Relaxed structures from a DFT study of an adlayer of CHC on Al-terminated Al3Ta(110)

They can include metastable forms and reference structures, such as a clean host or a free molecule. Learned potentials proposed many of the starting structures, and made any amorphous part.

A slab (Al66C12H6Ta18), relaxed in rev-vdW-DF2 with the first 48 atoms held:
102
Lattice="10.8783 0 0 -2.7196 12.8247 0 0 0 27.5" pbc="T T F"
Al 1.36 2.138 6
Al 4.079 2.138 6
Al 6.799 2.138 6
Al 9.518 2.138 6
Al -1.36 6.412 6
Al 1.36 6.412 6
Al 4.079 6.412 6
Al 6.799 6.412 6
Al -1.36 10.687 6
Al 1.36 10.687 6
Al 4.079 10.687 6
Al 6.799 10.687 6
Al 0 0 7.36
Ta 2.72 0 7.36
Al 5.439 0 7.36
Ta 8.159 0 7.36
Ta 0 4.275 7.36
Al 2.72 4.275 7.36
Ta 5.439 4.275 7.36
Al 8.159 4.275 7.36
Al 0 8.55 7.36
Ta 2.72 8.55 7.36
Al 5.439 8.55 7.36
Ta 8.159 8.55 7.36
Al 1.36 2.138 8.72
Al 4.079 2.138 8.72
Al 6.799 2.138 8.72
Al 9.518 2.138 8.72
Al -1.36 6.412 8.72
Al 1.36 6.412 8.72
Al 4.079 6.412 8.72
Al 6.799 6.412 8.72
Al -1.36 10.687 8.72
Al 1.36 10.687 8.72
Al 4.079 10.687 8.72
Al 6.799 10.687 8.72
Ta 0 0 10.079
Al 2.72 0 10.079
Ta 5.439 0 10.079
Al 8.159 0 10.079
Al 0 4.275 10.079
Ta 2.72 4.275 10.079
Al 5.439 4.275 10.079
Ta 8.159 4.275 10.079
Ta 0 8.55 10.079
Al 2.72 8.55 10.079
Ta 5.439 8.55 10.079
Al 8.159 8.55 10.079
Al 1.392 2.112 11.425
Al 4.076 2.134 11.439
Al 6.828 2.138 11.437
Al 9.51 2.123 11.425
Al 1.335 6.39 11.427
Al 4.104 6.405 11.449
Al 6.805 6.423 11.414
Al -1.378 10.66 11.445
Al 1.378 10.676 11.428
Al 4.06 10.677 11.426
Al -1.36 6.416 11.518
Al 6.808 10.668 11.463
Ta 8.15 0 12.802
Ta 0.028 4.225 12.759
Ta 5.483 4.281 12.814
Ta 2.712 8.522 12.793
Ta 8.133 8.532 12.845
Ta 0.011 12.81 12.806
Al 0 0.002 12.947
Al 8.208 4.312 12.899
Al 0.001 8.55 12.912
Al 5.422 8.585 12.944
Al 2.741 4.247 12.965
Al 2.721 12.806 12.967
Al 6.865 6.506 14.111
Al -1.201 10.677 14.14
Al 1.278 2.146 14.203
Al 4.199 2.141 14.223
Al 6.703 2.156 14.211
Al 9.64 2.173 14.205
Al 1.384 6.328 14.164
Al 3.931 6.451 14.247
Al 1.29 10.685 14.217
Al 4.124 10.705 14.207
Al 6.61 10.701 14.186
C -0.227 5.011 14.548
C 2.729 0.655 14.686
C 8.175 0.686 14.671
C 5.469 4.991 14.684
C 2.721 9.164 14.677
Al -1.337 7.381 14.937
C 8.148 9.863 14.961
C 2.728 1.669 15.606
C 8.182 1.71 15.588
C -0.165 5.925 15.579
C 5.434 6.016 15.588
C 8.167 8.6 15.575
C 2.716 10.167 15.615
H 7.245 8.255 16.081
H 0.036 5.685 16.632
H 2.729 1.65 16.7
H 8.184 1.687 16.682
H 5.491 6.006 16.681
H 2.723 10.129 16.708

A slab (Al66C16H8Ta18), relaxed in rev-vdW-DF2 with the first 48 atoms held:
108
Lattice="10.8783 0 0 -2.7196 12.8247 0 0 0 27.5" pbc="T T F"
Al 1.36 2.138 6
Al 4.079 2.138 6
Al 6.799 2.138 6
Al 9.518 2.138 6
Al -1.36 6.412 6
Al 1.36 6.412 6
Al 4.079 6.412 6
Al 6.799 6.412 6
Al -1.36 10.687 6
Al 1.36 10.687 6
Al 4.079 10.687 6
Al 6.799 10.687 6
Al 0 0 7.36
Ta 2.72 0 7.36
Al 5.439 0 7.36
Ta 8.159 0 7.36
Ta 0 4.275 7.36
Al 2.72 4.275 7.36
Ta 5.439 4.275 7.36
Al 8.159 4.275 7.36
Al 0 8.55 7.36
Ta 2.72 8.55 7.36
Al 5.439 8.55 7.36
Ta 8.159 8.55 7.36
Al 1.36 2.138 8.72
Al 4.079 2.138 8.72
Al 6.799 2.138 8.72
Al 9.518 2.138 8.72
Al -1.36 6.412 8.72
Al 1.36 6.412 8.72
Al 4.079 6.412 8.72
Al 6.799 6.412 8.72
Al -1.36 10.687 8.72
Al 1.36 10.687 8.72
Al 4.079 10.687 8.72
Al 6.799 10.687 8.72
Ta 0 0 10.079
Al 2.72 0 10.079
Ta 5.439 0 10.079
Al 8.159 0 10.079
Al 0 4.275 10.079
Ta 2.72 4.275 10.079
Al 5.439 4.275 10.079
Ta 8.159 4.275 10.079
Ta 0 8.55 10.079
Al 2.72 8.55 10.079
Ta 5.439 8.55 10.079
Al 8.159 8.55 10.079
Al 4.031 2.14 11.427
Al 6.812 2.124 11.426
Al -1.341 6.393 11.44
Al 6.79 6.373 11.414
Al -1.374 10.66 11.405
Al 1.385 10.691 11.424
Al 4.071 10.678 11.412
Al 9.52 2.148 11.498
Al 1.336 2.15 11.453
Al 1.343 6.421 11.462
Al 4.068 6.41 11.457
Al 6.8 10.659 11.461
Ta 2.664 0.013 12.796
Ta -0.009 4.292 12.797
Ta 5.393 4.257 12.784
Al 5.555 8.434 12.807
Ta 8.21 8.54 12.815
Ta 2.846 8.617 12.826
Ta 5.457 12.762 12.824
Al 8.155 12.77 12.832
Al 5.384 0.053 12.916
Al 8.114 4.221 12.898
Al 2.69 4.335 12.973
Al 0.078 8.508 12.988
Al -1.286 10.776 14.148
Al 6.801 2.026 14.162
Al 1.117 2.152 14.192
Al 4.195 2.231 14.2
Al 1.396 6.402 14.237
Al 6.925 6.364 14.197
Al 9.459 6.402 14.179
Al 1.23 10.654 14.17
C 9.371 0.618 14.262
C 4.153 8.9 14.349
Al 6.596 10.68 14.303
Al 3.902 6.541 14.356
Al 3.909 11.016 14.378
C 2.677 0.771 14.641
C 5.379 4.954 14.636
C 8.199 9.278 14.662
C -0.196 4.764 14.871
Al 9.51 3.119 15.001
C 10.321 1.266 15.072
C 5.106 9.539 15.152
C 2.701 1.791 15.548
C 0.014 5.936 15.614
C 5.404 5.962 15.579
C 8.178 10.324 15.562
C 7.518 2.781 15.806
C 2.221 11.153 15.787
H 10.526 0.827 16.065
H 5.275 9.242 16.199
C 3.157 11.448 16.549
H 2.68 1.78 16.642
C 8.258 3.418 16.619
H 5.502 5.885 16.668
H -0.129 6.05 16.696
H 8.232 10.299 16.657
H 3.827 11.742 17.337
H 8.404 3.838 17.608

A slab (Al66C16H8Ta18), relaxed in rev-vdW-DF2 with the first 48 atoms held:
108
Lattice="10.8783 0 0 -2.7196 12.8247 0 0 0 27.5" pbc="T T F"
Al 1.36 2.138 6
Al 4.079 2.138 6
Al 6.799 2.138 6
Al 9.518 2.138 6
Al -1.36 6.412 6
Al 1.36 6.412 6
Al 4.079 6.412 6
Al 6.799 6.412 6
Al -1.36 10.687 6
Al 1.36 10.687 6
Al 4.079 10.687 6
Al 6.799 10.687 6
Al 0 0 7.36
Ta 2.72 0 7.36
Al 5.439 0 7.36
Ta 8.159 0 7.36
Ta 0 4.275 7.36
Al 2.72 4.275 7.36
Ta 5.439 4.275 7.36
Al 8.159 4.275 7.36
Al 0 8.55 7.36
Ta 2.72 8.55 7.36
Al 5.439 8.55 7.36
Ta 8.159 8.55 7.36
Al 1.36 2.138 8.72
Al 4.079 2.138 8.72
Al 6.799 2.138 8.72
Al 9.518 2.138 8.72
Al -1.36 6.412 8.72
Al 1.36 6.412 8.72
Al 4.079 6.412 8.72
Al 6.799 6.412 8.72
Al -1.36 10.687 8.72
Al 1.36 10.687 8.72
Al 4.079 10.687 8.72
Al 6.799 10.687 8.72
Ta 0 0 10.079
Al 2.72 0 10.079
Ta 5.439 0 10.079
Al 8.159 0 10.079
Al 0 4.275 10.079
Ta 2.72 4.275 10.079
Al 5.439 4.275 10.079
Ta 8.159 4.275 10.079
Ta 0 8.55 10.079
Al 2.72 8.55 10.079
Ta 5.439 8.55 10.079
Al 8.159 8.55 10.079
Al 4.043 2.14 11.427
Al 6.821 2.128 11.421
Al -1.333 6.398 11.442
Al 6.801 6.378 11.418
Al -1.37 10.653 11.426
Al 1.365 10.671 11.425
Al 4.07 10.688 11.425
Al 1.339 2.149 11.459
Al 9.526 2.152 11.495
Al 1.347 6.417 11.457
Al 4.073 6.405 11.455
Al 6.811 10.663 11.458
Ta 0.002 4.295 12.8
Ta 5.405 4.259 12.788
Al 5.584 8.424 12.798
Ta 2.856 8.593 12.809
Ta 8.241 8.57 12.836
Ta -0.049 12.809 12.807
Ta 5.484 12.787 12.79
Al 8.163 12.777 12.835
Al 8.126 4.236 12.901
Al 0.106 8.517 12.893
Al 5.402 0.101 13.005
Al 2.7 4.346 12.978
Al 1.13 2.147 14.208
Al 6.835 2.052 14.153
Al 4.201 2.25 14.211
Al 1.415 6.423 14.233
Al 6.94 6.374 14.21
Al 9.47 6.43 14.184
Al 1.414 10.692 14.15
C 9.379 0.632 14.251
C 4.17 8.848 14.331
Al 6.54 10.71 14.292
Al -1.219 10.842 14.288
Al 3.899 10.996 14.281
Al 3.925 6.562 14.384
C 2.696 0.751 14.646
C 5.393 4.953 14.643
C 8.192 9.368 14.666
C -0.184 4.783 14.864
Al 9.521 3.135 15.007
C 10.322 1.278 15.074
C 5.026 9.591 15.177
C 8.092 10.422 15.549
C 2.713 1.775 15.552
C 5.42 5.949 15.597
C 0.029 5.961 15.602
C 7.526 2.804 15.809
C 0.398 10.247 15.785
H 10.503 0.846 16.074
H 5.182 9.326 16.232
H 2.703 1.76 16.646
C 8.267 3.45 16.615
H 8.125 10.416 16.645
H 5.531 5.86 16.683
H -0.11 6.075 16.685
C 0.019 9.859 16.888
H 8.407 3.875 17.603
H -0.335 9.521 17.843

A slab (Al66C20H10Ta18), relaxed in rev-vdW-DF2 with the first 48 atoms held:
114
Lattice="10.8783 0 0 -2.7196 12.8247 0 0 0 27.5" pbc="T T F"
Al 1.36 2.138 6
Al 4.079 2.138 6
Al 6.799 2.138 6
Al 9.518 2.138 6
Al -1.36 6.412 6
Al 1.36 6.412 6
Al 4.079 6.412 6
Al 6.799 6.412 6
Al -1.36 10.687 6
Al 1.36 10.687 6
Al 4.079 10.687 6
Al 6.799 10.687 6
Al 0 0 7.36
Ta 2.72 0 7.36
Al 5.439 0 7.36
Ta 8.159 0 7.36
Ta 0 4.275 7.36
Al 2.72 4.275 7.36
Ta 5.439 4.275 7.36
Al 8.159 4.275 7.36
Al 0 8.55 7.36
Ta 2.72 8.55 7.36
Al 5.439 8.55 7.36
Ta 8.159 8.55 7.36
Al 1.36 2.138 8.72
Al 4.079 2.138 8.72
Al 6.799 2.138 8.72
Al 9.518 2.138 8.72
Al -1.36 6.412 8.72
Al 1.36 6.412 8.72
Al 4.079 6.412 8.72
Al 6.799 6.412 8.72
Al -1.36 10.687 8.72
Al 1.36 10.687 8.72
Al 4.079 10.687 8.72
Al 6.799 10.687 8.72
Ta 0 0 10.079
Al 2.72 0 10.079
Ta 5.439 0 10.079
Al 8.159 0 10.079
Al 0 4.275 10.079
Ta 2.72 4.275 10.079
Al 5.439 4.275 10.079
Ta 8.159 4.275 10.079
Ta 0 8.55 10.079
Al 2.72 8.55 10.079
Ta 5.439 8.55 10.079
Al 8.159 8.55 10.079
Al 4.067 2.097 11.401
Al 6.821 2.102 11.411
Al 6.795 6.38 11.42
Al -1.405 10.688 11.377
Al 1.379 10.691 11.435
Al 4.084 10.656 11.44
Al 1.342 2.153 11.491
Al 9.533 2.177 11.477
Al 1.339 6.416 11.48
Al 4.085 6.42 11.475
Al 9.495 6.41 11.525
Al 6.782 10.691 11.491
Al -0.119 8.58 12.699
Al 0.012 0.035 12.848
Al 2.811 4.133 12.809
Ta 5.472 4.23 12.795
Al 5.468 8.482 12.792
Ta 8.103 8.601 12.773
Ta -0.025 12.804 12.814
Ta 5.49 12.81 12.821
Al 5.43 0.052 12.876
Al 8.144 4.137 12.89
Ta 0.006 4.353 12.891
Ta 2.748 8.589 13.085
Al 6.951 6.403 14.128
Al -1.358 10.855 14.097
C 9.396 0.744 14.226
Al 6.865 2.022 14.199
Al 4.225 2.202 14.197
Al 1.168 6.435 14.342
Al 3.832 6.367 14.331
Al 1.259 10.736 14.309
Al 1.228 2.185 14.399
C 1.493 4.235 14.415
C 1.002 8.686 14.37
C 4.178 8.976 14.444
Al 6.67 10.594 14.352
Al 3.986 11.135 14.44
C 9.468 4.719 14.465
C 5.461 4.992 14.641
C 2.772 0.671 14.692
C 8.316 9.188 14.727
Al -1.475 7.426 14.949
C 10.372 1.33 15.089
C 2.402 5.063 15.143
C 8.556 5.644 15.136
C 5.132 9.613 15.245
C 0.354 7.867 15.443
Al 9.346 3.013 15.507
C 5.431 6.032 15.528
C 8.275 10.323 15.575
C 2.869 1.616 15.656
C 2.324 11.344 15.842
H 10.605 0.721 15.985
C 7.363 2.401 16.014
H 2.762 4.772 16.143
H 8.182 5.341 16.132
H 5.116 9.478 16.339
H 0.726 7.973 16.474
C 3.244 11.797 16.543
H 5.537 6.037 16.62
H 2.919 1.549 16.747
H 8.429 10.332 16.661
C 8.085 2.776 17.024
H 3.896 12.223 17.286
H 7.984 2.803 18.112

A slab (Al66C20H10Ta18), relaxed in rev-vdW-DF2 with the first 48 atoms held:
114
Lattice="10.8783 0 0 -2.7196 12.8247 0 0 0 27.5" pbc="T T F"
Al 1.36 2.138 6
Al 4.079 2.138 6
Al 6.799 2.138 6
Al 9.518 2.138 6
Al -1.36 6.412 6
Al 1.36 6.412 6
Al 4.079 6.412 6
Al 6.799 6.412 6
Al -1.36 10.687 6
Al 1.36 10.687 6
Al 4.079 10.687 6
Al 6.799 10.687 6
Al 0 0 7.36
Ta 2.72 0 7.36
Al 5.439 0 7.36
Ta 8.159 0 7.36
Ta 0 4.275 7.36
Al 2.72 4.275 7.36
Ta 5.439 4.275 7.36
Al 8.159 4.275 7.36
Al 0 8.55 7.36
Ta 2.72 8.55 7.36
Al 5.439 8.55 7.36
Ta 8.159 8.55 7.36
Al 1.36 2.138 8.72
Al 4.079 2.138 8.72
Al 6.799 2.138 8.72
Al 9.518 2.138 8.72
Al -1.36 6.412 8.72
Al 1.36 6.412 8.72
Al 4.079 6.412 8.72
Al 6.799 6.412 8.72
Al -1.36 10.687 8.72
Al 1.36 10.687 8.72
Al 4.079 10.687 8.72
Al 6.799 10.687 8.72
Ta 0 0 10.079
Al 2.72 0 10.079
Ta 5.439 0 10.079
Al 8.159 0 10.079
Al 0 4.275 10.079
Ta 2.72 4.275 10.079
Al 5.439 4.275 10.079
Ta 8.159 4.275 10.079
Ta 0 8.55 10.079
Al 2.72 8.55 10.079
Ta 5.439 8.55 10.079
Al 8.159 8.55 10.079
Al 1.356 2.096 11.428
Al 6.787 2.13 11.442
Al 6.812 6.416 11.431
Al -1.399 10.654 11.368
Al 1.387 10.683 11.438
Al 4.077 2.102 11.461
Al 9.512 2.163 11.467
Al 1.36 6.4 11.453
Al 4.104 6.447 11.481
Al 9.502 6.435 11.536
Al 4.089 10.694 11.454
Al 6.77 10.69 11.511
Al 2.859 4.151 12.674
Al -0.1 8.56 12.732
Ta -0.018 12.778 12.748
Ta 5.466 4.333 12.795
Al 8.138 4.255 12.82
Al 5.502 8.511 12.799
Ta 8.135 8.603 12.761
Al -2.678 12.757 12.785
Ta 8.187 0.05 12.896
Al 5.395 0.156 12.899
Ta 0.065 4.261 13.047
Ta 2.777 8.566 13.111
Al -1.392 10.792 14.064
Al 6.763 2.249 14.225
Al 7.076 6.516 14.222
C 9.543 0.34 14.348
C 1.696 4.274 14.335
C 9.572 4.87 14.348
Al 1.304 6.366 14.346
Al 1.214 10.715 14.292
Al 1.232 1.971 14.364
C 1.059 8.664 14.375
C 4.224 8.985 14.444
Al 6.727 10.629 14.359
Al 3.935 11.112 14.391
C 3.082 0.883 14.452
Al 9.274 2.538 14.531
Al 3.898 6.473 14.505
C 5.535 5.122 14.615
C 8.384 9.061 14.873
Al 4.083 3.49 15.092
Al -1.386 7.441 15.055
C 10.456 1.048 15.205
C 8.671 5.6 15.163
C 5.16 9.685 15.226
C 2.585 4.894 15.358
C 0.493 7.76 15.449
C 3.026 1.793 15.466
C 5.574 6.143 15.566
C 8.272 10.282 15.585
C 2.295 11.313 15.819
C 5.979 2.514 16.048
H 8.472 5.223 16.181
H 10.56 0.734 16.255
H 5.148 9.573 16.322
H 2.134 5.044 16.362
H 2.941 1.479 16.52
H 0.845 7.935 16.478
C 3.197 11.703 16.575
H 5.688 6.029 16.653
H 8.453 10.397 16.664
C 5.535 2.933 17.122
H 3.858 12.072 17.338
H 5.208 3.239 18.099

A slab (Al66C20H10Ta18), relaxed in rev-vdW-DF2 with the first 48 atoms held:
114
Lattice="10.8783 0 0 -2.7196 12.8247 0 0 0 27.5" pbc="T T F"
Al 1.36 2.138 6
Al 4.079 2.138 6
Al 6.799 2.138 6
Al 9.518 2.138 6
Al -1.36 6.412 6
Al 1.36 6.412 6
Al 4.079 6.412 6
Al 6.799 6.412 6
Al -1.36 10.687 6
Al 1.36 10.687 6
Al 4.079 10.687 6
Al 6.799 10.687 6
Al 0 0 7.36
Ta 2.72 0 7.36
Al 5.439 0 7.36
Ta 8.159 0 7.36
Ta 0 4.275 7.36
Al 2.72 4.275 7.36
Ta 5.439 4.275 7.36
Al 8.159 4.275 7.36
Al 0 8.55 7.36
Ta 2.72 8.55 7.36
Al 5.439 8.55 7.36
Ta 8.159 8.55 7.36
Al 1.36 2.138 8.72
Al 4.079 2.138 8.72
Al 6.799 2.138 8.72
Al 9.518 2.138 8.72
Al -1.36 6.412 8.72
Al 1.36 6.412 8.72
Al 4.079 6.412 8.72
Al 6.799 6.412 8.72
Al -1.36 10.687 8.72
Al 1.36 10.687 8.72
Al 4.079 10.687 8.72
Al 6.799 10.687 8.72
Ta 0 0 10.079
Al 2.72 0 10.079
Ta 5.439 0 10.079
Al 8.159 0 10.079
Al 0 4.275 10.079
Ta 2.72 4.275 10.079
Al 5.439 4.275 10.079
Ta 8.159 4.275 10.079
Ta 0 8.55 10.079
Al 2.72 8.55 10.079
Ta 5.439 8.55 10.079
Al 8.159 8.55 10.079
Al 4.066 2.098 11.401
Al 6.82 2.102 11.411
Al 6.795 6.38 11.421
Al -1.405 10.688 11.377
Al 1.378 10.691 11.435
Al 4.084 10.655 11.44
Al 1.342 2.153 11.491
Al 9.532 2.176 11.477
Al 1.34 6.416 11.48
Al 4.086 6.42 11.474
Al 9.494 6.41 11.526
Al 6.782 10.69 11.492
Al -0.118 8.58 12.699
Al 0.01 0.032 12.847
Al 2.812 4.136 12.808
Ta 5.471 4.23 12.794
Al 5.469 8.481 12.792
Ta 8.103 8.6 12.773
Ta -0.027 12.804 12.814
Ta 5.488 12.81 12.82
Al 5.429 0.052 12.875
Al 8.144 4.135 12.891
Ta 0.009 4.351 12.892
Ta 2.748 8.588 13.086
Al 6.953 6.402 14.129
Al -1.359 10.853 14.097
C 9.393 0.741 14.226
Al 6.863 2.019 14.199
Al 4.226 2.202 14.198
Al 1.173 6.438 14.341
Al 3.835 6.368 14.334
Al 1.258 10.736 14.31
Al 1.221 2.185 14.398
C 1.49 4.241 14.416
C 1.002 8.69 14.37
C 4.179 8.972 14.445
Al 6.672 10.591 14.351
Al 3.986 11.129 14.434
C 9.467 4.714 14.467
C 5.463 4.99 14.641
C 2.768 0.675 14.69
C 8.318 9.184 14.73
Al -1.474 7.426 14.951
C 10.368 1.328 15.09
C 2.403 5.061 15.145
C 8.558 5.643 15.136
C 5.133 9.611 15.245
C 0.356 7.867 15.443
Al 9.34 3.009 15.508
C 5.434 6.029 15.53
C 8.276 10.322 15.575
C 2.863 1.623 15.652
C 2.329 11.345 15.84
H 10.604 0.718 15.984
C 7.357 2.397 16.015
H 2.758 4.771 16.146
H 8.185 5.342 16.134
H 5.117 9.479 16.339
H 0.728 7.974 16.474
C 3.247 11.794 16.546
H 5.541 6.031 16.622
H 2.913 1.557 16.743
H 8.43 10.333 16.66
C 8.078 2.771 17.026
H 3.904 12.216 17.286
H 7.976 2.798 18.113

A slab (Al66C20H10Ta18), relaxed in rev-vdW-DF2 with the first 48 atoms held:
114
Lattice="10.8783 0 0 -2.7196 12.8247 0 0 0 27.5" pbc="T T F"
Al 1.36 2.138 6
Al 4.079 2.138 6
Al 6.799 2.138 6
Al 9.518 2.138 6
Al -1.36 6.412 6
Al 1.36 6.412 6
Al 4.079 6.412 6
Al 6.799 6.412 6
Al -1.36 10.687 6
Al 1.36 10.687 6
Al 4.079 10.687 6
Al 6.799 10.687 6
Al 0 0 7.36
Ta 2.72 0 7.36
Al 5.439 0 7.36
Ta 8.159 0 7.36
Ta 0 4.275 7.36
Al 2.72 4.275 7.36
Ta 5.439 4.275 7.36
Al 8.159 4.275 7.36
Al 0 8.55 7.36
Ta 2.72 8.55 7.36
Al 5.439 8.55 7.36
Ta 8.159 8.55 7.36
Al 1.36 2.138 8.72
Al 4.079 2.138 8.72
Al 6.799 2.138 8.72
Al 9.518 2.138 8.72
Al -1.36 6.412 8.72
Al 1.36 6.412 8.72
Al 4.079 6.412 8.72
Al 6.799 6.412 8.72
Al -1.36 10.687 8.72
Al 1.36 10.687 8.72
Al 4.079 10.687 8.72
Al 6.799 10.687 8.72
Ta 0 0 10.079
Al 2.72 0 10.079
Ta 5.439 0 10.079
Al 8.159 0 10.079
Al 0 4.275 10.079
Ta 2.72 4.275 10.079
Al 5.439 4.275 10.079
Ta 8.159 4.275 10.079
Ta 0 8.55 10.079
Al 2.72 8.55 10.079
Ta 5.439 8.55 10.079
Al 8.159 8.55 10.079
Al 1.362 2.115 11.445
Al 4.096 2.095 11.404
Al 6.83 2.106 11.388
Al 6.794 6.402 11.425
Al -1.403 10.713 11.41
Al 9.517 2.15 11.474
Al 1.353 6.391 11.484
Al 4.083 6.414 11.476
Al 9.495 6.415 11.516
Al 1.377 10.694 11.453
Al 4.087 10.687 11.519
Al 6.776 10.702 11.467
Al -0.142 8.604 12.704
Ta 8.193 0.02 12.805
Al 2.878 4.109 12.784
Al 8.173 4.2 12.821
Ta 5.518 4.278 12.77
Al 5.438 8.494 12.811
Ta 8.084 8.617 12.794
Ta 2.693 0.023 12.851
Al -0.013 0.063 12.885
Al 2.713 12.811 12.906
Ta -0.008 4.286 12.961
Ta 2.707 8.542 13.033
Al 6.807 2.153 14.068
Al 4.33 2.198 14.18
Al 6.963 6.401 14.169
Al -1.294 10.938 14.215
Al 9.602 2.127 14.349
C 9.592 5.027 14.283
Al 3.806 6.389 14.349
C 1.034 8.581 14.347
C 4.094 9.115 14.339
Al 1.355 10.698 14.273
Al 6.641 10.668 14.272
Al 1.444 2.135 14.449
C 1.659 4.101 14.365
Al 1.055 6.344 14.412
C 5.438 5.02 14.624
C 8.234 9.293 14.692
C 2.95 0.669 14.774
C 7.954 0.515 14.868
Al -1.498 7.511 14.954
Al 4.136 11.623 14.952
C 8.638 5.66 15.119
C 2.378 5.099 15.157
C 5.008 9.805 15.162
C 5.436 6.043 15.539
C 0.334 7.908 15.46
C 8.076 1.722 15.578
C 8.236 10.372 15.587
C 3.316 1.488 15.756
C 0.256 1.592 15.938
C 2.212 11.371 15.888
H 8.45 5.214 16.112
H 2.762 4.828 16.153
H 5.094 9.484 16.216
H 0.759 7.989 16.473
H 5.485 5.995 16.634
H 7.919 1.863 16.657
H 8.283 10.343 16.681
C 2.991 11.987 16.669
H 3.216 1.531 16.838
C -0.091 1.147 17.03
H 3.25 12.431 17.622
H 10.42 0.766 17.963

A slab (Al66C24H12Ta18), relaxed in rev-vdW-DF2 with the first 48 atoms held:
120
Lattice="10.8783 0 0 -2.7196 12.8247 0 0 0 27.5" pbc="T T F"
Al 1.36 2.138 6
Al 4.079 2.138 6
Al 6.799 2.138 6
Al 9.518 2.138 6
Al -1.36 6.412 6
Al 1.36 6.412 6
Al 4.079 6.412 6
Al 6.799 6.412 6
Al -1.36 10.687 6
Al 1.36 10.687 6
Al 4.079 10.687 6
Al 6.799 10.687 6
Al 0 0 7.36
Ta 2.72 0 7.36
Al 5.439 0 7.36
Ta 8.159 0 7.36
Ta 0 4.275 7.36
Al 2.72 4.275 7.36
Ta 5.439 4.275 7.36
Al 8.159 4.275 7.36
Al 0 8.55 7.36
Ta 2.72 8.55 7.36
Al 5.439 8.55 7.36
Ta 8.159 8.55 7.36
Al 1.36 2.138 8.72
Al 4.079 2.138 8.72
Al 6.799 2.138 8.72
Al 9.518 2.138 8.72
Al -1.36 6.412 8.72
Al 1.36 6.412 8.72
Al 4.079 6.412 8.72
Al 6.799 6.412 8.72
Al -1.36 10.687 8.72
Al 1.36 10.687 8.72
Al 4.079 10.687 8.72
Al 6.799 10.687 8.72
Ta 0 0 10.079
Al 2.72 0 10.079
Ta 5.439 0 10.079
Al 8.159 0 10.079
Al 0 4.275 10.079
Ta 2.72 4.275 10.079
Al 5.439 4.275 10.079
Ta 8.159 4.275 10.079
Ta 0 8.55 10.079
Al 2.72 8.55 10.079
Ta 5.439 8.55 10.079
Al 8.159 8.55 10.079
Al 1.306 6.332 11.348
Al 4.101 6.41 11.398
Al 6.77 6.455 11.409
Al 6.833 10.716 11.415
Al 1.347 2.118 11.451
Al 4.091 2.149 11.501
Al 6.794 2.17 11.497
Al 9.494 2.155 11.485
Al 9.501 6.404 11.464
Al -1.317 10.681 11.527
Al 1.374 10.662 11.5
Al 4.05 10.73 11.497
Ta 8.173 0.015 12.741
Al 2.696 4.277 12.71
Ta 5.357 4.392 12.701
Al 5.404 8.674 12.718
Al 8.003 4.525 12.849
Ta 2.787 8.422 12.767
Al 8.174 12.73 12.847
Ta 2.76 0.033 12.893
Al 5.46 0.061 12.852
Al 0.168 8.32 12.885
Ta 8.283 8.57 12.966
Ta -0.11 4.261 13.199
C 3.674 5.942 13.412
Al 1.641 6.241 14.213
Al 1.414 10.526 14.231
Al 6.79 10.742 14.181
Al 4.048 2.383 14.326
Al 6.737 2.514 14.296
C 6.582 8.632 14.308
C -1.194 8.962 14.288
Al 9.355 1.73 14.443
Al 1.34 1.84 14.383
C 1.509 3.966 14.38
Al 6.668 6.479 14.378
C 9.246 3.916 14.459
C 4.722 5.842 14.467
Al 9.392 6.433 14.514
C 3.176 9.248 14.541
Al 4.266 11.65 14.672
C 2.904 0.105 14.966
C -0.201 9.596 15.091
Al -1.167 11.328 15.147
C 2.483 3.333 15.2
C 8.29 3.308 15.292
H 4.445 5.175 15.308
Al 4.307 7.63 15.321
C 3.054 10.324 15.473
C 6.191 8.153 15.629
C 5.265 1.795 15.806
C 0.125 1.492 15.876
C 7.731 10.987 15.905
C 2.255 6.664 16.074
H 0.026 9.127 16.066
C -0.006 12.641 16.229
H 2.437 3.485 16.294
H 8.322 3.467 16.382
C -1.084 6.553 16.409
H 6.799 8.439 16.497
C 10.024 1.357 16.622
H 2.995 10.154 16.56
C 5.971 1.497 16.772
C 2.932 7.037 17.044
C 8.376 10.962 16.963
H 2.872 0.305 17.188
H 9.319 1.197 17.417
H 6.589 1.271 17.62
C -0.869 6.609 17.612
H -2.056 10.936 17.941
H 3.32 7.255 18.024
H -0.672 6.649 18.665
